Relaxed point defects in In3Ga3Ag2O12Au4 (C2/m)

Each is one defect in a periodic cell, named by the atoms that it adds and removes. Nearby atoms may have rearranged, and its site needn't be the most stable one. Unless it was free, the lattice is the bulk crystal's, which may come from another functional.

One interstitial Ag atom (Ag9Au16Ga12In12O48, charge +1), loosely relaxed in r2SCAN:
97
Lattice="5.4451 -9.4231 -0.0024 5.4451 9.4231 -0.0024 -0.0054 0 12.4883" pbc="T T T"
In 8.158 -1.578 0.006
In 5.43 -0.033 0.02
In 2.72 1.538 0.012
In 8.176 1.54 0.012
In 5.443 3.124 0.007
In 8.162 4.681 0.006
In 5.45 9.41 0.003
O 4.523 -4.743 1.102
O 1.799 -0.034 1.109
O 7.232 -0.027 1.144
O 4.519 4.692 1.115
O 4.612 -7.817 1.16
O 7.258 -3.152 1.167
O 4.466 -1.651 1.155
O 4.535 1.566 1.188
O 1.847 3.133 1.164
O 7.265 3.097 1.185
O 7.228 6.254 1.159
O 4.549 7.806 1.167
Au 5.028 -7.559 3.222
Ag 4.508 -4.735 3.22
Au 7.265 -3.166 3.211
Au 4.065 -1.898 3.208
Ag 1.802 -0.036 3.223
Ag 8.382 0.497 3.156
Au 4.507 1.631 3.232
Au 7.258 3.105 3.23
Au 1.964 3.207 3.218
Ag 4.527 4.692 3.222
Au 7.119 6.176 3.213
Au 4.598 7.725 3.213
Ag 6.188 -0.564 3.283
O 4.622 -7.787 5.282
O 7.246 -3.121 5.258
O 4.439 -1.669 5.277
O 7.201 -0.009 5.338
O 4.53 1.599 5.28
O 1.86 3.134 5.276
O 7.255 3.096 5.275
O 4.484 4.705 5.342
O 7.209 6.265 5.269
O 4.538 7.809 5.256
O 4.477 -4.726 5.351
O 1.769 -0.005 5.35
Ga 5.439 -9.413 6.239
Ga 5.399 -3.177 6.244
Ga 8.14 -1.55 6.225
Ga 5.437 -6.256 6.275
Ga 8.15 -4.713 6.257
Ga 2.681 -1.565 6.269
Ga 5.416 -0.002 6.284
Ga 2.708 1.549 6.265
Ga 8.144 1.551 6.265
Ga 5.419 3.157 6.271
Ga 8.137 4.695 6.26
Ga 5.415 6.246 6.255
O 6.359 -4.71 7.133
O 3.64 -0.007 7.142
O 9.095 0.007 7.104
O 6.35 4.692 7.147
O 6.352 -7.821 7.228
O 3.563 -3.146 7.228
O 9.03 -3.112 7.205
O 6.293 -1.608 7.201
O 6.316 1.587 7.231
O 3.608 3.117 7.233
O 9.038 3.104 7.224
O 6.31 7.821 7.207
Ag 6.352 -4.711 9.262
Au 3.589 -3.161 9.275
Au 9.041 -3.126 9.264
Au 6.315 -1.6 9.271
Ag 3.636 -0.008 9.279
Ag 9.077 -0.004 9.266
Au 0.915 1.576 9.279
Au 6.336 1.564 9.295
Au 3.623 3.11 9.286
Au 9.047 3.095 9.279
Ag 6.342 4.678 9.276
Au 6.317 7.825 9.262
O 3.604 -3.169 11.322
O 9.052 -3.136 11.318
O 6.33 -1.6 11.336
O 0.912 1.559 11.325
O 3.623 3.105 11.337
O 9.055 3.101 11.33
O 6.317 7.821 11.314
O 6.371 -4.715 11.376
O 3.642 -0.017 11.4
O 9.086 -0.017 11.409
O 6.341 1.548 11.354
O 6.361 4.672 11.392
In 5.456 -6.28 12.443
In 2.687 -1.592 12.447
In 5.427 -3.175 12.482
In 2.725 4.7 12.472
In 5.428 6.24 12.458

One interstitial Ga atom (Ag8Au16Ga13In12O48, charge +3), loosely relaxed in r2SCAN:
97
Lattice="5.4451 -9.4231 -0.0024 5.4451 9.4231 -0.0024 -0.0054 0 12.4883" pbc="T T T"
In 5.446 -6.292 -0.002
In 5.433 -0.018 0
In 2.718 1.53 0.03
In 5.446 3.123 0.02
In 8.159 4.696 0.006
In 5.428 6.248 0.012
In 5.436 9.407 0.01
O 4.52 -4.722 1.114
O 7.281 -3.203 1.121
O 4.473 -1.627 1.118
O 1.791 -0.044 1.111
O 7.238 -0.036 1.082
O 4.499 4.686 1.121
O 4.548 -7.844 1.178
O 4.549 1.548 1.202
O 1.829 3.115 1.174
O 7.268 3.11 1.182
O 7.251 6.287 1.165
O 4.52 7.818 1.186
Au 7.39 -3.36 3.117
Au 4.203 -1.644 3.111
Ag 7.677 0.443 3.084
Au 4.659 -7.743 3.211
Ag 4.515 -4.725 3.222
Au 9.951 -1.596 3.224
Ag 1.728 0.012 3.208
Au 4.583 1.545 3.242
Au 1.867 3.12 3.206
Au 7.272 3.19 3.219
Ag 4.566 4.665 3.206
Au 7.221 6.307 3.197
Ga 6.366 -1.414 4.108
O 7.204 -3.004 5.185
O 4.637 -1.596 5.199
O 4.567 -7.773 5.266
O 1.818 -3.08 5.255
O 9.965 -1.578 5.279
O 7.125 -0.157 5.251
O 1.776 0.012 5.333
O 4.575 1.585 5.297
O 1.858 3.136 5.26
O 7.292 3.13 5.273
O 4.497 4.722 5.318
O 4.513 -4.681 5.355
Ga 5.436 -9.385 6.229
Ga 5.472 -6.234 6.244
Ga 2.717 -4.673 6.244
Ga 2.715 1.556 6.234
Ga 5.462 3.174 6.233
Ga 5.436 6.271 6.227
Ga 5.401 -3.195 6.344
Ga 2.625 -1.529 6.292
Ga 8.227 1.676 6.311
Ga 2.772 4.651 6.293
Ga 8.216 -1.552 6.364
Ga 5.413 0.063 6.406
O 6.429 -4.681 7.109
O 3.629 -0.028 7.129
O 9.045 0.064 7.087
O 6.373 4.728 7.114
O 6.343 -7.809 7.203
O 3.646 -6.238 7.234
O 3.595 -3.059 7.191
O 9.03 -3.136 7.193
O 6.327 -1.592 7.228
O 6.406 1.575 7.193
O 3.65 3.098 7.214
O 6.286 7.85 7.207
Au 6.342 -7.839 9.277
Au 3.628 -6.273 9.295
Ag 6.369 -4.744 9.259
Au 3.591 -3.118 9.263
Au 9.046 -3.141 9.267
Au 6.326 -1.607 9.299
Ag 3.591 0 9.283
Ag 9.085 0.033 9.265
Au 6.373 1.573 9.281
Au 3.646 3.083 9.28
Ag 6.35 4.707 9.276
Au 6.293 7.834 9.271
O 3.604 -3.165 11.305
O 6.33 -1.61 11.346
O 0.9 1.56 11.336
O 6.335 1.562 11.328
O 3.637 3.071 11.329
O 9.062 3.119 11.335
O 3.619 6.269 11.314
O 6.295 7.816 11.317
O 6.355 -4.746 11.372
O 3.637 -0.01 11.394
O 9.089 -0.019 11.39
O 6.351 4.688 11.406
In 2.676 -1.586 12.405
In 2.729 4.658 12.416
In 5.425 -3.189 12.455
In 8.165 -1.588 12.463
In 8.161 1.548 12.453

One interstitial Ga atom (Ag8Au16Ga13In12O48, charge +1), loosely relaxed in r2SCAN:
97
Lattice="5.4451 -9.4231 -0.0024 5.4451 9.4231 -0.0024 -0.0054 0 12.4883" pbc="T T T"
In 5.435 -6.255 0.008
In 2.714 -4.693 0.02
In 8.166 -4.701 0.007
In 5.429 -3.134 0.001
In 2.711 -1.547 0.007
In 5.427 0.009 0.01
In 10.878 0.017 0.001
In 2.707 1.572 0.018
In 8.17 1.578 -0.002
In 5.434 3.166 0.006
In 5.434 6.281 0.022
O 7.341 -0.164 0.941
O 7.35 -2.952 0.974
O 9.816 -1.567 1.039
O 4.518 -4.692 1.13
O 1.776 0.005 1.129
O 4.506 4.729 1.13
O 4.527 -7.836 1.173
O 7.254 -6.274 1.188
O 1.806 -3.105 1.194
O 4.549 -1.57 1.174
O 4.536 1.594 1.186
O 7.259 3.133 1.181
Ga 8.063 -1.507 2.207
Au 4.541 -7.846 3.229
Ag 4.454 -4.763 3.236
Au 7.055 -3.527 3.249
Au 1.864 -3.122 3.24
Au 4.568 -1.6 3.23
Ag 1.872 0.023 3.238
Ag 6.965 0.494 3.248
Au 4.457 1.642 3.234
Au 1.806 3.063 3.236
Au 7.264 3.223 3.231
Ag 4.514 4.712 3.241
Au 4.876 7.822 3.242
O 4.564 -7.834 5.277
O 7.265 -3.176 5.342
O 1.855 -3.13 5.284
O 4.552 -1.619 5.277
O 4.54 1.595 5.279
O 1.831 3.084 5.28
O 7.279 3.124 5.277
O 4.626 7.803 5.319
O 4.509 -4.736 5.351
O 1.806 -0.012 5.355
O 7.228 0.003 5.366
O 4.521 4.684 5.354
Ga 8.175 -1.567 6.207
Ga 5.446 -6.286 6.265
Ga 2.735 -4.727 6.273
Ga 5.453 -3.198 6.266
Ga 2.745 -1.562 6.267
Ga 0.029 -0.021 6.265
Ga 5.454 -0.015 6.255
Ga 2.732 1.53 6.274
Ga 8.172 1.537 6.252
Ga 5.447 3.155 6.267
Ga 2.725 4.685 6.271
Ga 5.472 6.242 6.268
O 3.678 -0.012 7.149
O 9.117 -0.024 7.096
O 6.372 -4.766 7.165
O 3.631 -3.141 7.23
O 0.943 -1.61 7.246
O 6.345 -1.612 7.174
O 0.907 1.572 7.231
O 6.338 1.602 7.224
O 3.616 3.099 7.234
O 9.063 3.098 7.226
O 6.395 4.702 7.153
O 3.635 6.292 7.175
Au 6.244 -1.585 9.183
Ag 9.153 0.129 9.169
Au 3.678 6.218 9.185
Au 6.357 -7.831 9.287
Ag 6.353 -4.734 9.289
Au 3.608 -3.139 9.288
Au 0.915 -1.591 9.297
Ag 3.618 0.017 9.286
Au 6.337 1.592 9.286
Au 3.616 3.107 9.293
Au 9.059 3.141 9.285
Ag 6.384 4.702 9.29
O 6.17 -1.561 11.209
O 3.696 6.172 11.214
O 6.339 -7.818 11.347
O 3.596 -3.121 11.348
O 9.151 0.142 11.258
O 9.057 3.161 11.344
O 6.36 -4.692 11.411
O 3.619 0.019 11.412
O 6.339 1.583 11.356
O 3.611 3.128 11.352
O 6.359 4.722 11.416
O 6.32 7.85 11.353
In 8.146 -1.549 11.804

One interstitial Ga atom (Ag8Au16Ga13In12O48, charge +2, atomic moments summing to 0.9 μB), loosely relaxed in r2SCAN:
97
Lattice="5.4451 -9.4231 -0.0024 5.4451 9.4231 -0.0024 -0.0054 0 12.4883" pbc="T T T"
In 5.429 -0.027 0
In 2.716 1.525 0.018
In 5.44 3.124 0.007
In 8.157 4.69 -0.003
In 5.425 6.239 0.009
In 5.435 9.401 0.004
O 4.513 -4.735 1.11
O 7.279 -3.21 1.098
O 4.47 -1.631 1.095
O 1.789 -0.046 1.105
O 7.234 -0.026 1.071
O 4.498 4.676 1.112
O 4.552 -7.844 1.169
O 4.543 1.552 1.188
O 1.824 3.106 1.166
O 7.266 3.112 1.171
O 7.247 6.28 1.159
O 4.526 7.814 1.182
Au 7.404 -3.408 3.137
Au 4.19 -1.636 3.126
Ag 7.692 0.523 3.1
Au 4.679 -7.741 3.209
Ag 4.524 -4.705 3.221
Au 9.95 -1.596 3.227
Ag 1.739 0.015 3.208
Au 4.572 1.559 3.234
Au 1.856 3.105 3.206
Au 7.259 3.235 3.213
Ag 4.568 4.659 3.208
Au 7.208 6.307 3.198
Ga 6.415 -1.378 4.01
O 4.574 -7.781 5.264
O 1.819 -3.084 5.256
O 7.224 -3.031 5.256
O 4.624 -1.59 5.255
O 7.149 -0.117 5.316
O 1.783 0.012 5.335
O 4.568 1.596 5.294
O 1.848 3.134 5.26
O 7.283 3.138 5.267
O 4.497 4.726 5.327
O 4.53 7.845 5.287
O 4.51 -4.687 5.353
Ga 5.446 -9.393 6.236
Ga 5.462 -6.237 6.248
Ga 2.717 -4.681 6.244
Ga 2.72 1.56 6.238
Ga 5.45 3.183 6.238
Ga 5.442 6.273 6.233
Ga 5.413 -3.184 6.336
Ga 2.671 -1.528 6.28
Ga 8.204 1.63 6.284
Ga 2.748 4.686 6.283
Ga 8.207 -1.548 6.364
Ga 5.42 0.052 6.387
O 6.408 -4.7 7.129
O 3.633 -0.004 7.144
O 9.077 0.056 7.11
O 6.375 4.73 7.12
O 6.346 -7.81 7.207
O 3.631 -6.263 7.22
O 3.592 -3.081 7.204
O 9.054 -3.128 7.212
O 6.383 1.602 7.204
O 3.633 3.116 7.213
O 6.312 7.849 7.207
O 6.329 -1.591 7.254
Au 6.34 -7.843 9.275
Ag 6.358 -4.746 9.262
Au 3.592 -3.131 9.266
Au 9.063 -3.142 9.276
Au 6.328 -1.609 9.309
Ag 3.601 0.007 9.281
Ag 9.085 0.028 9.271
Au 6.358 1.584 9.28
Au 3.631 3.094 9.274
Au 9.063 3.132 9.279
Ag 6.348 4.708 9.272
Au 6.305 7.831 9.268
O 3.602 -3.173 11.304
O 6.328 -1.614 11.346
O 0.896 1.555 11.331
O 6.327 1.562 11.326
O 3.627 3.072 11.321
O 9.057 3.11 11.326
O 3.62 6.273 11.318
O 6.296 7.81 11.315
O 6.348 -4.751 11.364
O 3.634 -0.01 11.384
O 9.091 -0.028 11.388
O 6.351 4.686 11.397
In 2.68 -1.589 12.405
In 2.723 4.661 12.415
In 5.438 -6.293 12.475
In 5.424 -3.195 12.461
In 8.158 -1.588 12.478
In 8.158 1.538 12.451

One interstitial Au atom (Ag8Au17Ga12In12O48, charge +1), loosely relaxed in r2SCAN:
97
Lattice="5.4451 -9.4231 -0.0024 5.4451 9.4231 -0.0024 -0.0054 0 12.4883" pbc="T T T"
In 5.44 -6.291 0.007
In 5.451 -3.17 0.01
In 2.732 -1.58 0.025
In 8.188 -1.59 0.03
In 5.439 3.132 0.018
In 2.721 4.691 0.015
O 7.237 -0.02 1.024
O 4.521 -4.729 1.12
O 1.799 -0.013 1.101
O 9.987 1.55 1.148
O 4.528 4.704 1.109
O 4.627 7.778 1.15
O 7.239 -6.307 1.171
O 1.848 -3.168 1.167
O 7.268 -3.157 1.186
O 4.562 -1.583 1.167
O 4.482 1.59 1.158
O 7.275 3.106 1.163
Ag 6.4 0.652 2.914
Au 4.553 -7.84 3.202
Au 7.148 -6.267 3.223
Ag 4.554 -4.717 3.23
Au 1.959 -3.188 3.214
Au 7.243 -3.226 3.236
Au 4.559 -1.598 3.22
Ag 1.833 0.015 3.215
Au 4.162 1.794 3.228
Au 7.306 3.22 3.215
Ag 4.528 4.698 3.228
Au 4.991 7.606 3.152
Au 8.287 -0.734 3.889
O 4.886 7.714 5.216
O 4.552 -7.835 5.264
O 7.223 -6.305 5.283
O 1.93 -3.157 5.272
O 7.257 -3.185 5.311
O 4.562 -1.595 5.275
O 1.817 -0.005 5.342
O 7.058 0.22 5.308
O 4.437 1.666 5.285
O 7.273 3.165 5.263
O 4.521 -4.729 5.353
O 4.505 4.694 5.36
Ga 0.039 -0.045 6.21
Ga 5.382 0.033 6.249
Ga 8.15 1.578 6.217
Ga 5.44 -6.278 6.258
Ga 2.746 -4.722 6.257
Ga 5.432 -3.188 6.271
Ga 2.744 -1.563 6.253
Ga 2.689 1.548 6.269
Ga 5.416 3.171 6.252
Ga 2.711 4.673 6.27
Ga 5.518 6.215 6.258
Ga 8.132 -1.652 6.384
O 9.083 -0.09 7.021
O 3.658 -0.003 7.149
O 6.396 4.707 7.147
O 6.319 -7.868 7.21
O 6.366 -4.73 7.175
O 3.649 -3.131 7.236
O 0.959 -1.621 7.241
O 6.344 -1.579 7.201
O 6.297 1.635 7.214
O 3.569 3.127 7.243
O 9.054 3.082 7.209
O 3.647 6.293 7.218
Ag 9.103 -0.043 9.223
Au 6.326 -7.861 9.266
Ag 6.353 -4.732 9.294
Au 3.649 -3.143 9.292
Au 9.074 -3.129 9.285
Au 0.949 -1.618 9.282
Au 6.358 -1.601 9.271
Ag 3.639 -0.018 9.271
Au 6.313 1.608 9.264
Au 3.586 3.129 9.29
Au 9.067 3.085 9.266
Ag 6.37 4.694 9.271
O 6.335 -7.854 11.316
O 3.629 -3.148 11.342
O 0.927 -1.612 11.327
O 6.359 -1.628 11.318
O 6.334 1.586 11.315
O 3.614 3.122 11.336
O 9.074 3.103 11.317
O 3.619 6.273 11.339
O 6.363 -4.731 11.406
O 9.104 -0.051 11.375
O 3.63 -0.023 11.381
O 6.378 4.669 11.384
In 5.436 -0.022 12.411
In 8.173 1.532 12.443
In 5.464 6.231 12.438
In 2.698 1.549 12.46
In 8.177 4.682 12.474
In 5.452 9.398 12.465

One interstitial In atom (Ag8Au16Ga12In13O48, charge +3), loosely relaxed in r2SCAN:
97
Lattice="5.4451 -9.4231 -0.0024 5.4451 9.4231 -0.0024 -0.0054 0 12.4883" pbc="T T T"
In 5.423 -6.275 0.023
In 8.144 -4.714 0.007
In 2.687 -1.567 0.007
In 5.42 0.013 0.001
In 2.707 1.571 0.04
In 8.137 1.564 0.019
O 4.496 -4.702 1.143
O 7.218 -0.012 1.117
O 4.501 4.716 1.12
O 7.213 -3.14 1.178
O 4.508 -1.585 1.178
O 9.896 -1.607 1.157
O 4.59 1.629 1.18
O 9.975 1.559 1.192
O 1.801 3.115 1.207
O 7.293 3.164 1.182
O 7.228 6.294 1.178
O 1.689 -0.049 1.26
Au 4.528 -7.835 3.228
Ag 4.544 -4.692 3.224
Au 7.15 -3.195 3.216
Au 9.547 -1.829 3.198
Au 4.551 -1.652 3.21
In 0.804 -0.587 3.229
Ag 7.203 -0.04 3.219
Ag 3.015 0.6 3.188
Au 5.103 1.939 3.223
Au 1.813 3.122 3.238
Au 7.454 3.223 3.217
Ag 4.467 4.715 3.225
Au 7.253 6.269 3.205
O 1.8 -3.121 5.238
O 9.881 -1.662 5.246
O 4.528 -1.604 5.244
O 1.672 -0.072 5.191
O 4.547 -7.837 5.265
O 4.502 -4.71 5.318
O 7.217 -3.141 5.26
O 7.215 0.001 5.333
O 4.636 1.659 5.273
O 1.823 3.098 5.273
O 7.341 3.144 5.26
O 4.482 4.711 5.343
Ga 2.701 -1.568 6.22
Ga 5.435 0.026 6.229
Ga 5.431 -6.261 6.267
Ga 2.728 -4.722 6.267
Ga 8.148 -4.708 6.274
Ga 5.422 -3.168 6.259
Ga 8.112 -1.556 6.269
Ga 10.849 0.012 6.334
Ga 2.719 1.596 6.277
Ga 8.149 1.553 6.259
Ga 5.446 3.182 6.281
Ga 5.398 6.243 6.256
O 3.59 0.022 7.048
O 6.356 -4.729 7.139
O 9.078 -0.006 7.132
O 6.376 4.721 7.123
O 3.588 -3.116 7.196
O 9.018 -3.122 7.22
O 6.294 -1.584 7.2
O 0.903 1.559 7.206
O 6.353 1.612 7.22
O 3.603 3.127 7.231
O 9.08 3.111 7.221
O 6.301 7.836 7.177
Ag 6.33 -4.723 9.284
Au 3.578 -3.111 9.263
Au 9.021 -3.131 9.273
Au 6.286 -1.577 9.261
Ag 3.606 0.018 9.261
Ag 9.022 0.008 9.268
Au 0.903 1.565 9.291
Au 6.338 1.598 9.278
Au 3.592 3.118 9.293
Au 9.078 3.115 9.285
Ag 6.343 4.714 9.262
Au 6.309 7.842 9.26
O 3.587 -3.118 11.324
O 9.023 -3.135 11.323
O 6.28 -1.575 11.317
O 6.329 1.587 11.332
O 3.59 3.126 11.348
O 9.061 3.117 11.343
O 6.316 7.845 11.337
O 6.34 -7.85 11.364
O 6.336 -4.726 11.413
O 3.579 0.013 11.447
O 9.033 0.007 11.387
O 6.351 4.73 11.386
In 8.097 -1.569 12.441
In 10.832 -0.004 12.421
In 5.405 -3.152 12.469
In 5.434 3.171 12.458
In 8.155 4.715 12.458
In 5.396 6.269 12.469

One interstitial In atom (Ag8Au16Ga12In13O48, charge +1), loosely relaxed in r2SCAN:
97
Lattice="5.4451 -9.4231 -0.0024 5.4451 9.4231 -0.0024 -0.0054 0 12.4883" pbc="T T T"
In 5.431 -6.285 0.015
In 2.716 -4.699 0.003
In 10.885 0.002 0.025
In 8.15 1.574 0.041
In 5.424 3.162 0.02
In 5.439 6.275 0.025
In 8.147 -4.714 0.054
O 7.271 -2.98 0.962
O 4.522 -4.696 1.11
O 9.923 -1.58 1.118
O 7.256 -0.1 1.09
O 1.798 -0.009 1.124
O 4.501 4.719 1.149
O 1.814 -3.107 1.188
O 4.536 -1.592 1.151
O 4.538 1.576 1.183
O 9.962 1.58 1.195
O 1.806 3.052 1.187
O 7.248 3.175 1.191
In 7.248 -1.678 2.693
Au 4.536 -7.826 3.241
Ag 4.46 -4.714 3.226
Au 1.817 -3.072 3.23
Au 4.483 -1.602 3.218
Ag 1.79 -0.112 3.227
Au 4.523 1.597 3.229
Au 1.816 2.761 3.22
Au 7.246 3.424 3.234
Au 4.573 7.827 3.192
Ag 7.231 0.828 3.338
Ag 4.535 4.71 3.253
Au 7.201 -4.098 3.469
O 4.531 -7.828 5.28
O 1.823 -3.093 5.272
O 4.526 -1.596 5.271
O 1.78 -0.021 5.338
O 4.547 1.615 5.274
O 1.802 2.993 5.266
O 7.256 3.203 5.279
O 4.565 7.823 5.257
O 4.502 -4.72 5.353
O 7.209 0.034 5.393
O 4.489 4.719 5.367
O 7.259 -3.095 5.473
Ga 5.431 -6.292 6.264
Ga 2.721 -4.701 6.273
Ga 8.168 -4.682 6.326
Ga 5.448 -3.168 6.272
Ga 2.723 -1.549 6.256
Ga 8.157 -1.54 6.272
Ga 5.432 0.026 6.254
Ga 2.705 1.536 6.269
Ga 8.157 1.558 6.296
Ga 5.431 3.195 6.275
Ga 5.451 6.28 6.264
Ga 5.452 9.401 6.255
O 3.646 0.016 7.134
O 9.107 -0.012 7.127
O 6.319 -7.871 7.234
O 6.362 -4.794 7.158
O 3.616 -3.124 7.216
O 6.293 -1.544 7.219
O 6.328 1.654 7.234
O 3.597 3.128 7.232
O 9.048 3.107 7.233
O 6.374 4.748 7.156
O 3.67 6.332 7.238
O 6.355 7.835 7.228
Au 6.263 -1.533 9.23
Ag 9.096 0.039 9.237
Au 6.32 -7.864 9.287
Ag 6.359 -4.754 9.284
Au 3.593 -3.14 9.265
Ag 3.617 0.019 9.264
Au 6.329 1.638 9.298
Au 3.602 3.13 9.295
Au 9.049 3.12 9.294
Ag 6.359 4.727 9.29
Au 3.669 6.265 9.259
Au 6.346 7.843 9.284
O 6.266 -1.543 11.249
O 6.324 -7.851 11.341
O 3.589 -3.131 11.316
O 9.112 0.094 11.348
O 3.668 6.207 11.284
O 6.321 7.846 11.338
O 6.366 -4.748 11.403
O 3.628 0 11.384
O 6.342 1.596 11.366
O 3.607 3.139 11.354
O 9.05 3.128 11.353
O 6.352 4.716 11.416
In 8.182 -1.555 12.142
In 5.417 -3.152 12.412
In 2.702 -1.559 12.473
In 5.422 0.007 12.476
In 2.711 1.55 12.467

One interstitial In atom (Ag8Au16Ga12In13O48, charge +2, atomic moments summing to 0.9 μB), loosely relaxed in r2SCAN:
97
Lattice="5.4451 -9.4231 -0.0024 5.4451 9.4231 -0.0024 -0.0054 0 12.4883" pbc="T T T"
In 5.421 -6.269 0.009
In 8.141 -4.713 0.006
In 2.708 1.569 0.032
In 8.141 1.566 0.015
O 4.496 -4.704 1.128
O 9.905 -1.605 1.134
O 7.223 -0.011 1.115
O 4.5 4.713 1.118
O 7.242 -6.297 1.194
O 7.209 -3.137 1.176
O 4.514 -1.584 1.169
O 1.711 -0.03 1.171
O 4.597 1.631 1.169
O 9.974 1.572 1.172
O 7.283 3.162 1.178
O 7.236 6.292 1.158
Au 4.527 -7.819 3.226
Au 7.246 -6.279 3.235
Ag 4.527 -4.701 3.225
Au 7.113 -3.2 3.22
Au 9.486 -1.879 3.202
Au 4.554 -1.647 3.212
In 0.785 -0.605 3.214
Ag 7.216 -0.029 3.221
Ag 2.951 0.589 3.2
Au 5.06 1.898 3.222
Au 7.436 3.223 3.22
Ag 4.479 4.699 3.227
Au 7.264 6.266 3.208
O 4.539 -7.824 5.28
O 4.5 -4.711 5.332
O 1.809 -3.129 5.261
O 7.216 -3.141 5.265
O 9.895 -1.661 5.276
O 4.537 -1.605 5.255
O 1.707 -0.046 5.275
O 7.222 0.001 5.34
O 4.637 1.651 5.278
O 1.819 3.105 5.28
O 7.327 3.142 5.265
O 4.482 4.706 5.348
Ga 2.704 -1.559 6.234
Ga 5.445 0.02 6.239
Ga 5.428 -6.258 6.27
Ga 2.722 -4.713 6.27
Ga 8.145 -4.718 6.272
Ga 5.421 -3.167 6.262
Ga 8.125 -1.556 6.273
Ga 10.856 0.009 6.327
Ga 2.714 1.574 6.272
Ga 8.158 1.557 6.261
Ga 5.447 3.176 6.282
Ga 5.403 6.243 6.26
O 6.355 -4.722 7.147
O 3.626 0.018 7.079
O 9.081 0 7.141
O 6.369 4.714 7.135
O 6.338 -7.845 7.216
O 3.596 -3.112 7.206
O 9.012 -3.136 7.225
O 6.308 -1.588 7.206
O 6.36 1.61 7.226
O 3.603 3.116 7.23
O 9.068 3.124 7.229
O 6.304 7.825 7.194
Au 6.342 -7.84 9.285
Ag 6.329 -4.721 9.284
Au 3.593 -3.111 9.266
Au 9.02 -3.143 9.276
Au 6.301 -1.58 9.264
Ag 3.614 0.02 9.264
Ag 9.034 0.011 9.267
Au 6.345 1.596 9.28
Au 3.593 3.115 9.292
Au 9.063 3.125 9.285
Ag 6.338 4.715 9.265
Au 6.311 7.831 9.261
O 6.338 -7.834 11.345
O 3.592 -3.117 11.319
O 9.021 -3.142 11.322
O 6.288 -1.577 11.316
O 6.334 1.589 11.33
O 3.59 3.128 11.346
O 9.052 3.123 11.337
O 6.314 7.837 11.322
O 6.337 -4.717 11.405
O 3.604 0.018 11.425
O 9.029 0.01 11.376
O 6.349 4.728 11.379
In 8.103 -1.568 12.439
In 10.834 0.003 12.404
In 5.404 -3.151 12.468
In 2.689 -1.56 12.477
In 5.423 0.011 12.484
In 5.436 3.174 12.451
In 8.153 4.719 12.456
In 5.399 6.266 12.468

O in place of one Ag atom (Ag7Au16Ga12In12O49, charge +1), loosely relaxed in r2SCAN:
96
Lattice="5.4451 -9.4231 -0.0024 5.4451 9.4231 -0.0024 -0.0054 0 12.4883" pbc="T T T"
In 5.441 -6.251 0.007
In 8.167 -1.529 0.004
In 0.013 0.025 0.033
In 2.703 1.564 0.031
In 5.432 3.173 0.007
In 2.699 -1.506 0.216
O 4.508 -4.668 1.082
O 7.234 0.04 1.106
O 1.752 0.083 1.148
O 4.508 4.744 1.112
O 4.507 -7.796 1.176
O 7.259 -6.243 1.174
O 7.238 -3.096 1.164
O 4.642 -1.588 1.212
O 4.559 1.605 1.173
O 7.271 3.179 1.164
O 7.23 6.216 1.208
O 4.53 7.836 1.176
Au 4.512 -7.808 3.211
Ag 4.586 -4.79 3.204
Au 7.212 -3.049 3.203
Au 4.733 -1.674 3.225
O 2.733 -1.54 3.238
Ag 7.257 0.045 3.211
Au 4.556 1.604 3.211
Au 1.829 3.146 3.213
Au 7.279 3.224 3.202
Ag 4.504 4.703 3.217
Au 7.25 6.101 3.228
Au 4.552 7.812 3.213
O 4.533 -7.802 5.249
O 7.265 -3.099 5.243
O 4.633 -1.618 5.236
O 7.275 3.143 5.24
O 7.255 6.232 5.243
O 4.511 -4.703 5.341
O 7.241 0.015 5.327
O 4.567 1.604 5.252
O 1.826 3.134 5.254
O 4.495 4.71 5.334
O 4.545 7.805 5.253
O 1.762 0.025 5.368
Ga 2.693 -1.502 6.144
Ga 5.446 -6.255 6.234
Ga 8.183 -1.543 6.231
Ga 0.029 0.004 6.218
Ga 2.701 1.519 6.21
Ga 8.187 1.555 6.235
Ga 5.434 3.158 6.239
Ga 2.716 4.692 6.243
Ga 2.731 -4.71 6.272
Ga 5.445 -3.163 6.27
Ga 5.468 0.02 6.26
Ga 5.422 6.253 6.271
O 6.384 -4.694 7.131
O 3.699 -0.015 7.115
O 9.125 0.001 7.117
O 6.369 4.699 7.135
O 6.313 -7.782 7.22
O 3.603 -3.084 7.193
O 9.039 -3.132 7.207
O 6.362 -1.583 7.207
O 6.364 1.612 7.202
O 3.608 3.095 7.208
O 9.049 3.13 7.206
O 6.323 7.786 7.212
Au 6.326 -7.796 9.273
Ag 6.353 -4.704 9.258
Au 3.588 -3.055 9.276
Au 9.044 -3.124 9.265
Au 6.366 -1.561 9.26
Ag 3.623 -0.022 9.285
Ag 9.132 -0.01 9.265
Au 6.347 1.609 9.263
Au 3.608 3.105 9.273
Au 9.06 3.141 9.259
Ag 6.332 4.694 9.26
Au 6.361 7.818 9.289
O 6.325 -7.799 11.321
O 3.62 -6.272 11.311
O 9.04 -3.111 11.32
O 6.357 -1.549 11.311
O 6.345 1.618 11.318
O 3.606 3.128 11.335
O 6.36 -4.695 11.371
O 3.575 -3.034 11.357
O 0.924 -1.576 11.361
O 3.631 -0.021 11.435
O 9.104 0.019 11.397
O 6.34 4.72 11.373
In 2.719 -4.683 12.42
In 5.43 -3.128 12.417
In 8.154 -4.695 12.477
In 5.442 0.031 12.458
In 8.162 1.587 12.469
In 5.426 6.294 12.452
